Relaxed structures from a DFT study of the aqueous equilibrium [La(H2O)9]³⁺ + C6H5O7³⁻ ⇌ [La(C6H5O7)(H2O)6] + 3 H2O; ligand, in any protonation state: citrate

They can include metastable forms and fragments. Learned potentials proposed many of the starting structures.

A dissolved species (6 C, 17 H, 1 La and 13 O atoms, singlet), relaxed in B3LYP-D4 in a continuum of water:
37
pbc="F F F"
La -0.534 0.678 1.002
O -0.031 -1.055 -0.825
C 1.265 -0.964 -1.432
C 2.217 -1.856 -0.63
C 2.358 -1.551 0.867
O 3.193 -2.233 1.505
O 1.633 -0.648 1.401
C 1.147 -1.447 -2.892
C 0.082 -0.694 -3.704
O -1.018 -0.43 -3.1
O 0.312 -0.409 -4.897
C 1.785 0.51 -1.414
O 1.099 1.366 -0.769
O 2.844 0.757 -2.022
H 3.221 -1.826 -1.078
H 1.868 -2.898 -0.713
H 2.119 -1.378 -3.394
H 0.851 -2.509 -2.876
O -0.894 3.325 0.88
O 0.882 1.941 2.873
O -2.606 1.389 2.557
O -0.536 -0.996 3.114
O -1.918 1.453 -1.202
O -2.579 -1.032 0.702
H -0.669 -0.865 -1.574
H -1.197 3.516 -0.022
H -0.081 3.843 0.988
H 1.485 1.351 3.351
H 0.396 2.42 3.562
H -2.558 2.288 2.918
H -2.76 0.816 3.325
H 0.362 -1.339 2.947
H -1.125 -1.758 2.996
H -2.88 1.345 -1.142
H -1.646 0.905 -1.97
H -3.442 -0.622 0.87
H -2.644 -1.393 -0.197

A dissolved species (6 C, 17 H, 1 La and 13 O atoms, singlet), relaxed in B3LYP-D4 in a continuum of water:
37
pbc="F F F"
La 0.401 -0.002 1.243
O 0.322 0.139 -1.312
C -0.97 0.338 -1.901
C -1.213 1.847 -1.993
C -1.15 2.648 -0.684
O -1.517 3.845 -0.739
O -0.719 2.094 0.38
C -0.963 -0.318 -3.295
C -0.57 -1.804 -3.272
O -1.138 -2.596 -4.053
O 0.363 -2.141 -2.459
C -2.086 -0.313 -1.023
O -1.758 -0.703 0.142
O -3.232 -0.394 -1.506
H -2.189 2.038 -2.462
H -0.453 2.279 -2.665
H -1.939 -0.198 -3.779
H -0.214 0.205 -3.914
O 2.856 -0.44 0.233
O -0.425 1.375 3.399
O 2.002 -0.918 3.189
O 2.115 2.058 1.561
O -1.031 -1.618 2.812
O 0.725 -2.528 0.332
H 0.614 -0.756 -1.656
H 3.114 0.224 -0.426
H 2.867 -1.284 -0.244
H 0.206 1.404 4.136
H -0.603 2.305 3.186
H 2.889 -1.153 2.874
H 1.686 -1.706 3.659
H 1.682 2.854 1.906
H 2.855 1.893 2.166
H -1.253 -1.239 3.677
H -1.885 -1.743 2.365
H 0.1 -3.14 0.75
H 0.511 -2.555 -0.626

A dissolved species (6 C, 15 H, 1 La and 12 O atoms, singlet), relaxed in B3LYP-D4 in a continuum of water:
34
pbc="F F F"
La -0.069 -0.508 -1.367
O 0.703 0.311 0.941
C -0.139 1.3 1.549
C 0.352 2.677 1.092
C 0.389 2.939 -0.419
O 0.168 1.98 -1.233
O 0.658 4.105 -0.785
C -0.032 1.145 3.079
C -0.374 -0.268 3.576
O 0.042 -1.246 2.859
O -0.999 -0.401 4.649
C -1.628 1.103 1.117
O -1.864 0.244 0.208
O -2.492 1.803 1.678
H 1.38 2.819 1.465
H -0.26 3.462 1.558
H 1.013 1.348 3.37
H -0.668 1.883 3.581
O 0.112 -2.798 -2.751
O 2.434 -1.256 -1.064
O -2.378 -0.845 -2.597
O 0.717 0.216 -3.79
O -0.509 -2.496 0.354
H 0.647 -0.473 1.562
H 0.908 -2.925 -3.292
H 0.039 -3.606 -2.219
H 2.639 -2.189 -1.235
H 2.789 -1.075 -0.179
H -3.167 -0.782 -2.036
H -2.499 -1.65 -3.125
H 1.258 -0.411 -4.295
H 1.198 1.058 -3.828
H -0.435 -2.187 1.282
H 0.065 -3.275 0.294

A dissolved species (6 C, 19 H, 1 La and 14 O atoms, singlet), relaxed in B3LYP-D4 in a continuum of water:
40
pbc="F F F"
La 0.15 1.509 -0.642
O 0.769 -2.689 -0.467
C 0.028 -2.973 0.72
C 0.655 -2.271 1.95
C 0.68 -0.745 1.927
O 1.256 -0.174 0.948
O 0.147 -0.111 2.876
C -1.475 -2.654 0.53
C -1.835 -1.194 0.274
O -1.276 -0.603 -0.702
O -2.679 -0.635 1.026
C 0.146 -4.521 0.958
O -0.424 -5.016 1.956
O 0.822 -5.145 0.093
H 1.702 -2.609 2.027
H 0.125 -2.603 2.85
H -1.829 -3.232 -0.34
H -2.022 -3.004 1.413
O -2.333 1.932 0.28
O 1.291 -0.467 -2.039
O -1.416 1.568 -2.803
O 1.372 2.611 -2.731
O -0.27 4.148 -0.657
O 0.286 2.408 1.876
O 2.767 1.997 -0.159
H 1.098 -3.575 -0.744
H -2.417 2.53 1.037
H -2.581 1.026 0.62
H 1.126 -1.265 -1.481
H 2.254 -0.399 -2.117
H -1.616 2.443 -3.17
H -2.28 1.16 -2.635
H 2.337 2.548 -2.647
H 1.165 2.185 -3.578
H -1.101 4.428 -0.242
H -0.282 4.55 -1.54
H -0.436 2.97 2.193
H 0.208 1.551 2.38
H 2.913 1.428 0.615
H 2.978 2.894 0.143

A dissolved species (6 C, 17 H, 1 La and 13 O atoms, singlet), relaxed in B3LYP-D4 in a continuum of water:
37
pbc="F F F"
La -0.746 0.405 -0.95
O 3.321 -1.571 2.153
C 2.118 -0.942 1.682
C 0.935 -1.655 2.389
C -0.472 -1.414 1.863
O -0.652 -1.566 0.609
O -1.399 -1.128 2.661
C 2.281 0.538 2.072
C 1.336 1.551 1.439
O 1.816 2.656 1.07
O 0.103 1.257 1.321
C 2.058 -1.149 0.137
O 1.726 -0.163 -0.591
O 2.338 -2.287 -0.3
H 1.108 -2.739 2.278
H 0.984 -1.417 3.46
H 2.166 0.618 3.167
H 3.308 0.84 1.831
O 0.634 2.648 -1.401
O -2.794 0.407 0.817
O -2.418 2.431 -1.496
O -2.879 -0.777 -1.998
O -0.673 0.817 -3.597
O 0.092 -1.821 -2.319
H 3.363 -2.451 1.742
H 0.107 3.427 -1.636
H 1.062 2.862 -0.534
H -2.977 1.282 1.192
H -2.451 -0.136 1.57
H -2.207 3.259 -1.037
H -3.348 2.256 -1.282
H -2.716 -1.345 -2.768
H -3.369 -1.334 -1.372
H -0.685 -0.014 -4.098
H -1.397 1.347 -3.964
H -0.542 -2.554 -2.295
H 0.867 -2.141 -1.816

A dissolved species (6 C, 13 H, 1 La and 11 O atoms, singlet), relaxed in B3LYP-D4 in a continuum of water:
31
pbc="F F F"
La -1.272 -1.078 0.14
O 0.891 0.268 0.358
C 1.263 1.008 -0.814
C 2.061 2.246 -0.363
C 1.306 3.124 0.646
O 0.61 2.513 1.533
O 1.425 4.365 0.582
C 2.11 0.091 -1.702
C 1.482 -1.235 -2.156
O 0.401 -1.646 -1.61
O 2.09 -1.875 -3.04
C -0.005 1.467 -1.605
O 0.147 2.287 -2.528
O -1.12 0.951 -1.266
H 2.982 1.896 0.134
H 2.357 2.845 -1.232
H 3.028 -0.17 -1.15
H 2.431 0.639 -2.6
O -3.793 -1.34 0.828
O -2.002 -3.498 -0.618
O -0.093 -2.108 2.224
O -1.806 0.974 1.745
H -4.209 -2.211 0.928
H -0.652 -2.426 2.951
H -2.446 -4.082 0.016
H -1.949 0.786 2.686
H 0.737 0.976 1.053
H 0.6 -1.575 2.645
H -1.086 1.639 1.718
H -4.17 -0.788 1.531
H -1.317 -4.044 -1.036

A dissolved species (6 C, 15 H, 1 La and 12 O atoms, singlet), relaxed in B3LYP-D4 in a continuum of water:
34
pbc="F F F"
La -0.936 -1.006 -0.427
O 0.969 0.706 -0.291
C 1.349 1.094 1.036
C 1.885 2.538 0.977
C 0.893 3.534 0.358
O 0.806 4.684 0.836
O 0.225 3.124 -0.657
C 2.428 0.119 1.516
C 2.072 -1.374 1.526
O 0.982 -1.771 0.992
O 2.901 -2.149 2.053
C 0.121 1.039 2
O -0.952 0.517 1.554
O 0.266 1.495 3.15
H 2.18 2.875 1.978
H 2.787 2.54 0.342
H 2.756 0.396 2.528
H 3.309 0.23 0.861
O -0.967 -3.672 -0.494
O -1.905 1.332 -1.266
O -3.212 -1.465 0.818
O 0.431 -1.071 -2.691
O -2.615 -1.59 -2.438
H 0.638 1.555 -0.71
H -1.185 -4.115 -1.33
H -0.151 -4.096 -0.185
H -1.301 2.074 -1.047
H -2.093 1.421 -2.213
H -3.251 -1.145 1.733
H -3.526 -2.383 0.853
H 1.141 -0.41 -2.736
H -0.078 -0.955 -3.508
H -3.549 -1.67 -2.185
H -2.42 -2.401 -2.934

A dissolved species (6 C, 17 H, 1 La and 13 O atoms, singlet), relaxed in B3LYP-D4 in a continuum of water:
37
pbc="F F F"
La 0.811 -0.852 0.63
O -0.763 0.189 -1.2
C -1.564 1.301 -0.779
C -1.951 2.115 -2.02
C -0.736 2.613 -2.821
O -0.839 3.679 -3.465
O 0.312 1.878 -2.809
C -2.802 0.745 -0.039
C -2.411 -0.059 1.204
O -1.716 -1.116 1.015
O -2.716 0.364 2.343
C -0.748 2.175 0.224
O 0.177 1.575 0.861
O -1.064 3.37 0.378
H -2.542 1.467 -2.689
H -2.583 2.966 -1.742
H -3.34 0.087 -0.739
H -3.458 1.579 0.242
O 0.259 -2.591 -1.308
O 0.053 -0.385 3.208
O 0.747 -3.141 2.003
O 2.978 -2.28 -0.078
O 2.892 -0.055 2.084
O 2.277 0.585 -1.078
H -0.183 0.583 -1.91
H -0.374 -2.193 -1.928
H 1.004 -2.882 -1.857
H -0.894 -0.141 3.152
H 0.489 0.39 3.594
H -0.029 -3.232 2.579
H 0.758 -3.947 1.463
H 2.826 -3.229 -0.205
H 3.682 -2.227 0.589
H 3.125 -0.615 2.842
H 3.719 0.051 1.586
H 2.862 0.079 -1.661
H 1.744 1.152 -1.671

A dissolved species (6 C, 13 H, 1 La and 11 O atoms, singlet), relaxed in B3LYP-D4 in a continuum of water:
31
pbc="F F F"
La 0.22 1.43 -0.183
O 0.393 -3.81 1.068
C 0.154 -2.512 0.536
C -1.096 -2.589 -0.39
C -1.671 -1.24 -0.813
O -0.911 -0.429 -1.446
O -2.855 -0.961 -0.499
C 1.412 -2.083 -0.276
C 2.382 -1.167 0.465
O 2.292 0.09 0.215
O 3.2 -1.652 1.274
C -0.182 -1.573 1.736
O -0.325 -0.334 1.504
O -0.326 -2.112 2.852
H -0.805 -3.151 -1.293
H -1.874 -3.156 0.136
H 1.094 -1.575 -1.192
H 1.927 -3.012 -0.554
O 2.214 3.123 -0.619
O -0.37 2.63 -2.445
O -2.402 1.655 0.257
O -0.075 3.208 1.708
H -0.373 3.601 -2.441
H 3.095 2.716 -0.637
H -2.762 0.79 -0.062
H 0.395 4.055 1.651
H 0.102 -3.758 2.001
H -2.846 2.335 -0.273
H 2.175 3.681 -1.412
H -0.976 3.426 1.995
H -1.208 2.375 -2.863

A dissolved species (6 C, 17 H, 1 La and 13 O atoms, singlet), relaxed in B3LYP-D4 in a continuum of water:
37
pbc="F F F"
La -1.226 0.105 -0.406
O 4.137 0.239 0.737
C 2.723 -0.013 0.754
C 2.231 0.633 2.062
C 0.733 0.853 2.23
O -0.073 -0.067 1.873
O 0.347 1.94 2.737
C 2.542 -1.555 0.705
C 1.156 -2.11 0.414
O 0.558 -1.646 -0.614
O 0.674 -3.012 1.141
C 2.114 0.666 -0.512
O 2.728 0.518 -1.592
O 1.034 1.32 -0.384
H 2.727 1.607 2.164
H 2.57 0.005 2.903
H 2.928 -1.972 1.644
H 3.185 -1.92 -0.114
O -3.755 0.23 0.451
O 0.037 0.294 -2.913
O -2.507 -1.351 -2.224
O -2.205 1.897 -2.133
O -1.975 -2.208 0.762
O -1.661 2.378 0.917
H 4.449 0.05 -0.164
H -4.37 -0.413 0.063
H -4.192 1.09 0.354
H 0.985 0.393 -2.687
H -0.016 -0.521 -3.434
H -3.082 -2.04 -1.855
H -3.06 -0.873 -2.862
H -1.527 1.873 -2.831
H -2.243 2.82 -1.839
H -1.113 -2.652 0.957
H -2.403 -2.086 1.623
H -1.434 3.169 0.405
H -1.016 2.358 1.67

A dissolved species (6 C, 13 H, 1 La and 11 O atoms, singlet), relaxed in B3LYP-D4 in a continuum of water:
31
pbc="F F F"
La -1.127 -1.31 0.529
O 0.98 0.127 0.46
C 1.194 0.838 -0.767
C 1.97 2.129 -0.441
C 1.291 3 0.628
O 0.735 2.383 1.606
O 1.337 4.243 0.52
C 1.994 -0.075 -1.702
C 1.381 -1.442 -2.034
O 0.346 -1.845 -1.4
O 1.95 -2.119 -2.917
C -0.168 1.204 -1.439
O -0.148 1.966 -2.422
O -1.221 0.682 -0.945
H 2.958 1.841 -0.043
H 2.135 2.715 -1.352
H 2.973 -0.273 -1.235
H 2.197 0.445 -2.648
O -3.7 -0.83 0.219
O -1.932 -3.708 -0.243
O 0.353 -1.99 2.584
O -1.535 0.74 2.203
H -4.28 -0.939 0.991
H -0.077 -1.989 3.455
H -1.547 -4.003 -1.084
H -2.401 1.157 2.076
H 0.876 0.853 1.147
H 1.143 -1.437 2.691
H -0.88 1.449 2.031
H -3.912 0.048 -0.136
H -2.886 -3.86 -0.332

A dissolved species (6 C, 17 H, 1 La and 13 O atoms, singlet), relaxed in B3LYP-D4 in a continuum of water:
37
pbc="F F F"
La 0.455 -1.64 -0.379
O 0.256 2.423 -0.824
C -0.507 2.77 0.332
C -1.931 2.166 0.261
C -2.046 0.644 0.297
O -1.445 -0.024 -0.609
O -2.727 0.108 1.207
C 0.264 2.427 1.63
C 0.548 0.953 1.914
O 1.195 0.286 1.04
O 0.149 0.457 2.997
C -0.669 4.333 0.295
O -1.312 4.889 1.213
O -0.118 4.903 -0.689
H -2.384 2.506 -0.685
H -2.523 2.579 1.086
H 1.238 2.941 1.577
H -0.29 2.842 2.48
O -0.915 -1.862 1.899
O -1.579 -3.236 -0.96
O 1.252 -3.901 0.742
O 1.298 0.236 -2.021
O 3.114 -1.773 -0.45
O 1.023 -2.92 -2.619
H 0.423 3.296 -1.251
H -0.44 -1.221 2.478
H -1.737 -1.361 1.677
H -1.512 -3.77 -1.767
H -2.435 -2.783 -1.023
H 1.746 -4.52 0.182
H 0.56 -4.435 1.163
H 0.913 0.187 -2.91
H 0.915 1.053 -1.611
H 3.532 -0.926 -0.673
H 3.529 -2.045 0.384
H 1.827 -2.638 -3.084
H 0.331 -2.945 -3.3

A dissolved species (6 C, 17 H, 1 La and 13 O atoms, singlet), relaxed in B3LYP-D4 in a continuum of water:
37
pbc="F F F"
La -1.574 -0.661 0.161
O 2.01 0.069 -1.705
C 2.686 0.824 -0.698
C 2.001 2.188 -0.473
C 0.539 2.253 -0.011
O -0.278 1.365 -0.425
O 0.201 3.227 0.698
C 2.867 -0.014 0.594
C 1.583 -0.263 1.369
O 0.783 -1.156 0.938
O 1.347 0.444 2.384
C 4.126 1.107 -1.261
O 4.363 0.606 -2.396
O 4.916 1.786 -0.567
H 2.603 2.77 0.236
H 2.026 2.734 -1.432
H 3.309 -0.979 0.304
H 3.57 0.518 1.246
O -3.569 -1.499 1.692
O -1.318 0.418 2.56
O -1.206 -3.304 0.168
O -3.429 -1.686 -1.44
O -3.407 1.232 -0.07
O -0.344 -1.16 -2.09
H -0.323 0.48 2.635
H -0.169 -2.099 -2.255
H -4.441 -1.617 1.283
H -3.091 -2.011 -2.29
H -4.16 1.194 0.541
H -1.912 -3.838 0.566
H 2.702 -0.049 -2.397
H -1.643 1.33 2.613
H -3.043 2.126 0.028
H -0.397 -3.562 0.637
H -4.142 -1.07 -1.672
H 0.544 -0.737 -1.96
H -3.729 -0.971 2.49

A dissolved species (6 C, 17 H, 1 La and 13 O atoms, singlet), relaxed in B3LYP-D4 in a continuum of water:
37
pbc="F F F"
La -1.513 -0.713 0.068
O 1.905 0.498 -1.787
C 2.672 0.962 -0.675
C 2.028 2.211 -0.039
C 0.615 2.139 0.554
O -0.26 1.412 -0.024
O 0.367 2.862 1.544
C 2.946 -0.187 0.329
C 1.724 -0.651 1.104
O 0.874 -1.386 0.501
O 1.583 -0.268 2.295
C 4.065 1.398 -1.26
O 4.198 1.228 -2.504
O 4.921 1.866 -0.477
H 2.7 2.592 0.741
H 1.976 2.991 -0.82
H 3.357 -1.034 -0.239
H 3.702 0.161 1.044
O -3.854 -0.966 1.308
O -1.073 -0.268 2.658
O -1.61 -3.181 1.045
O -3.086 -2.142 -1.531
O -3.121 1.109 -1.012
O -0.448 -0.694 -2.298
H -0.075 -0.264 2.672
H -0.28 -1.56 -2.698
H -4.525 -0.314 1.049
H -3.25 -1.751 -2.404
H -4.08 1.022 -0.9
H -0.956 -3.358 1.74
H 2.535 0.579 -2.541
H -1.338 0.626 2.925
H -2.915 2.025 -0.766
H -2.463 -3.442 1.428
H -3.968 -2.317 -1.165
H 0.444 -0.289 -2.139
H -3.797 -0.897 2.275

A dissolved species with 12 outer waters (6 C, 41 H, 1 La and 25 O atoms, singlet), relaxed in B3LYP-D4 in a continuum of water:
73
pbc="F F F"
La 0.276 -0.018 0.319
O -0.083 0.511 -2.214
C -1.429 0.68 -2.672
C -1.806 2.151 -2.483
C -1.712 2.715 -1.063
O -2.199 3.867 -0.898
O -1.157 2.052 -0.138
C -1.496 0.277 -4.156
C -1.022 -1.155 -4.442
O -1.478 -1.753 -5.437
O -0.146 -1.648 -3.644
C -2.388 -0.215 -1.84
O -1.913 -0.73 -0.782
O -3.561 -0.369 -2.242
H -2.828 2.322 -2.851
H -1.139 2.763 -3.113
H -2.513 0.412 -4.545
H -0.834 0.953 -4.724
O 2.546 -0.227 -1.223
O -0.039 1.253 2.697
O 1.989 -1.379 1.883
O 1.857 2.146 0.481
O -1.2 -1.558 2.04
O 0.566 -2.397 -0.854
H 0.214 -0.329 -2.654
H 2.733 0.662 -1.607
H 2.533 -0.841 -2
H 0.728 0.987 3.258
H 0.077 2.226 2.566
H 2.889 -1.459 1.491
H 1.67 -2.278 2.125
H 1.4 2.855 0.989
H 2.669 1.93 1.012
H -1.632 -1.014 2.742
H -1.93 -2.044 1.597
H 0.092 -3.184 -0.488
H 0.254 -2.312 -1.774
O -0.718 -4.559 0.259
H -1.601 -4.132 0.314
H -0.314 -4.41 1.14
O 2.799 2.407 -2.04
H 3.689 2.79 -2.026
H 2.453 2.523 -1.121
O 4.033 1.474 1.989
H 3.55 1.172 2.787
H 4.307 0.641 1.546
O -1.73 5.157 1.377
H -1.945 4.643 0.544
H -2.46 4.972 1.987
O -5.341 -1.905 -0.79
H -4.709 -1.325 -1.285
H -5.858 -1.298 -0.239
O 0.493 3.874 2.139
H 0.973 4.406 2.79
H -0.322 4.394 1.892
O -2.946 -2.902 0.334
H -2.584 -2.133 -0.182
H -3.908 -2.813 0.18
O 0.506 -3.579 2.59
H -0.183 -2.867 2.581
H 0.51 -3.942 3.489
O 2.57 -1.783 -3.485
H 1.605 -1.83 -3.68
H 2.842 -2.701 -3.337
O 2.267 0.381 3.9
H 2.205 -0.401 3.294
H 2.389 0.03 4.794
O 4.355 -0.935 0.618
H 3.806 -0.704 -0.179
H 5.086 -1.488 0.308
O -2.25 0.217 3.839
H -1.468 0.747 3.542
H -2.09 0.025 4.776

A dissolved species with 12 outer waters (6 C, 41 H, 1 La and 25 O atoms, singlet), relaxed in B3LYP-D4 in a continuum of water:
73
pbc="F F F"
La 0.362 -0.102 0.601
O 0.135 0.254 -1.987
C -1.189 0.286 -2.529
C -1.633 1.749 -2.535
C -1.448 2.469 -1.204
O -1.446 3.73 -1.217
O -1.321 1.79 -0.138
C -1.154 -0.294 -3.957
C -0.577 -1.714 -4.044
O -1.034 -2.505 -4.892
O 0.383 -1.998 -3.239
C -2.14 -0.581 -1.656
O -1.637 -1.11 -0.616
O -3.321 -0.731 -2.03
H -2.698 1.822 -2.806
H -1.07 2.297 -3.305
H -2.157 -0.271 -4.4
H -0.504 0.353 -4.57
O 2.726 -0.081 -0.729
O -0.348 1.018 2.986
O 2.18 -1.049 2.354
O 1.596 2.285 0.967
O -0.987 -1.831 2.21
O 1.053 -2.476 -0.41
H 0.526 -0.586 -2.349
H 3.046 0.831 -0.931
H 2.804 -0.58 -1.581
H 0.508 1.301 3.374
H -0.861 1.847 2.798
H 3.055 -1.228 1.927
H 1.886 -1.905 2.74
H 1.057 3.117 0.967
H 1.977 2.203 1.868
H -1.462 -1.449 2.988
H -1.634 -2.41 1.748
H 0.66 -3.298 -0.027
H 0.794 -2.483 -1.351
O 0.146 4.6 0.808
H -0.455 4.381 0.049
H 0.663 5.369 0.525
O -4.954 -2.416 -0.548
H -4.378 -1.786 -1.05
H -5.474 -1.856 0.048
O 4.501 -1.251 0.955
H 3.95 -0.836 0.243
H 4.699 -2.144 0.634
O -0.029 -4.739 0.73
H -0.963 -4.439 0.711
H 0.29 -4.522 1.629
O -1.872 3.095 2.183
H -1.298 3.877 2.112
H -1.765 2.67 1.293
O 3.045 -1.409 -3.109
H 3.56 -2.222 -2.994
H 2.127 -1.712 -3.298
O 2.326 1.414 3.508
H 2.421 0.463 3.259
H 2.901 1.567 4.271
O -2.051 -0.543 4.377
H -1.681 -0.882 5.206
H -1.4 0.129 4.053
O -2.483 -3.385 0.465
H -2.177 -2.595 -0.053
H -3.453 -3.333 0.35
O 0.967 -3.438 3.097
H 0.169 -2.883 2.893
H 0.865 -3.723 4.017
O 3.415 2.56 -1.025
H 4.302 2.758 -0.688
H 2.818 2.616 -0.239
O -1.581 5.192 -3.524
H -1.732 6.099 -3.223
H -1.543 4.654 -2.695

A dissolved species with 12 outer waters (6 C, 41 H, 1 La and 25 O atoms, singlet), relaxed in B3LYP-D4 in a continuum of water:
73
pbc="F F F"
La -0.21 -0.059 -0.557
O 3.935 -0.598 3.113
C 2.674 -0.431 2.449
C 1.737 -1.539 3
C 0.468 -1.882 2.244
O 0.547 -2.012 0.981
O -0.598 -2.093 2.883
C 2.242 0.995 2.818
C 0.964 1.569 2.239
O 0.885 2.825 2.148
O 0.018 0.795 1.887
C 2.935 -0.605 0.923
O 2.284 0.109 0.103
O 3.81 -1.444 0.608
H 2.326 -2.472 3
H 1.499 -1.302 4.046
H 2.127 1.034 3.915
H 3.062 1.681 2.566
O 0.741 2.436 -0.726
O -2.22 -1.217 0.848
O -2.248 1.668 -0.391
O -2.137 -0.995 -2.255
O 0.135 0.936 -3.068
O 0.795 -1.954 -2.092
H 4.407 -1.296 2.626
H 0.24 3.178 -1.133
H 0.957 2.76 0.167
H -2.953 -0.623 1.131
H -1.803 -1.578 1.668
H -1.966 2.462 0.132
H -3.023 1.324 0.102
H -2.886 -0.383 -2.322
H -2.506 -1.83 -1.86
H -0.056 0.241 -3.734
H -0.594 1.592 -3.159
H 0.566 -1.888 -3.039
H 1.761 -2.201 -2.028
O -4.033 0.709 1.494
H -4.959 0.611 1.76
H -3.52 1 2.298
O -0.568 -1.354 -4.446
H -0.896 -1.621 -5.316
H -1.341 -1.341 -3.833
O -2.256 1.391 3.374
H -1.494 1.286 2.76
H -2.094 0.683 4.04
O -1.441 -0.68 5.036
H -2.102 -1.234 5.478
H -1.078 -1.245 4.306
O -0.776 4.644 -1.536
H -1.152 4.548 -0.637
H -1.359 4.106 -2.113
O 3.365 -2.647 -1.814
H 3.813 -2.131 -2.524
H 3.593 -2.182 -0.971
O -2.072 2.602 -2.931
H -2.338 2.21 -2.063
H -2.844 2.535 -3.512
O 4.383 -0.969 -3.789
H 3.979 -1.172 -4.646
H 3.821 -0.247 -3.4
O 2.915 0.903 -2.499
H 2.815 0.572 -1.577
H 1.988 1.015 -2.797
O -2.923 -3.208 -0.886
H -2.829 -2.573 -0.137
H -2.048 -3.664 -0.874
O -0.297 -4.084 -0.666
H 0.062 -3.505 -1.374
H -0.105 -3.527 0.12
O -1.435 3.824 1.094
H -2.057 4.076 1.793
H -0.628 3.473 1.556

A dissolved species with 12 outer waters (6 C, 41 H, 1 La and 25 O atoms, singlet), relaxed in B3LYP-D4 in a continuum of water:
73
pbc="F F F"
La 0.375 0.594 -0.163
O 4.335 -1.554 3.069
C 3.153 -0.895 2.593
C 1.94 -1.646 3.204
C 0.561 -1.42 2.615
O 0.461 -1.48 1.343
O -0.427 -1.262 3.374
C 3.291 0.554 3.083
C 2.336 1.589 2.511
O 2.777 2.739 2.272
O 1.114 1.261 2.319
C 3.162 -0.979 1.038
O 2.863 0.054 0.374
O 3.478 -2.081 0.521
H 2.131 -2.723 3.062
H 1.926 -1.453 4.284
H 3.161 0.561 4.179
H 4.316 0.89 2.876
O 1.634 2.885 -0.257
O -1.721 0.557 1.536
O -1.502 2.388 -0.914
O -1.616 -0.711 -1.301
O 0.757 1.077 -2.744
O 1.385 -1.535 -1.526
H 4.4 -2.404 2.601
H 1.19 3.741 -0.472
H 2.057 3.018 0.623
H -1.787 1.438 1.94
H -1.435 -0.036 2.263
H -1.687 3.104 -0.256
H -2.366 2.001 -1.174
H -1.315 -0.93 -2.221
H -1.755 -1.557 -0.808
H 0.259 0.392 -3.246
H 0.405 1.943 -3.039
H 0.862 -2.366 -1.542
H 2.193 -1.773 -1.031
O -1.625 -2.857 0.344
H -2.258 -2.918 1.092
H -0.857 -2.374 0.748
O -3.611 0.927 -1.974
H -3.013 0.203 -1.646
H -4.465 0.788 -1.538
O -0.609 3.203 3.021
H 0.033 2.49 2.758
H -1.131 2.835 3.749
O -2.812 -2.635 2.862
H -3.542 -2.001 2.93
H -2.003 -2.11 3.064
O 0.34 5.244 -0.873
H 0.04 4.902 -1.741
H -0.419 5.087 -0.269
O 0.141 -4.076 -1.38
H -0.609 -3.819 -0.8
H 0.87 -4.312 -0.756
O -0.101 -3.563 -4.086
H -0.009 -3.814 -3.137
H -0.754 -4.179 -4.45
O -0.806 -0.922 -3.861
H -0.62 -1.87 -4.064
H -1.654 -0.663 -4.289
O -1.688 4.406 0.874
H -1.355 3.996 1.716
H -2.523 4.846 1.094
O -0.429 3.606 -3.062
H -0.956 3.19 -2.332
H -1.061 3.796 -3.771
O 2.161 -4.505 0.467
H 2.615 -3.636 0.573
H 1.75 -4.675 1.328
O -3.263 0.097 -4.626
H -3.213 0.865 -5.214
H -3.476 0.467 -3.738
